Relaxed crystal structures

BaZn (Pm-3m), relaxed in r2SCAN:
{"group": "Pm-3m", "cell": {"a": 4.08}, "sites": [["Ba", "1a", 0, 0, 0], ["Zn", "1b", 0.5, 0.5, 0.5]]}
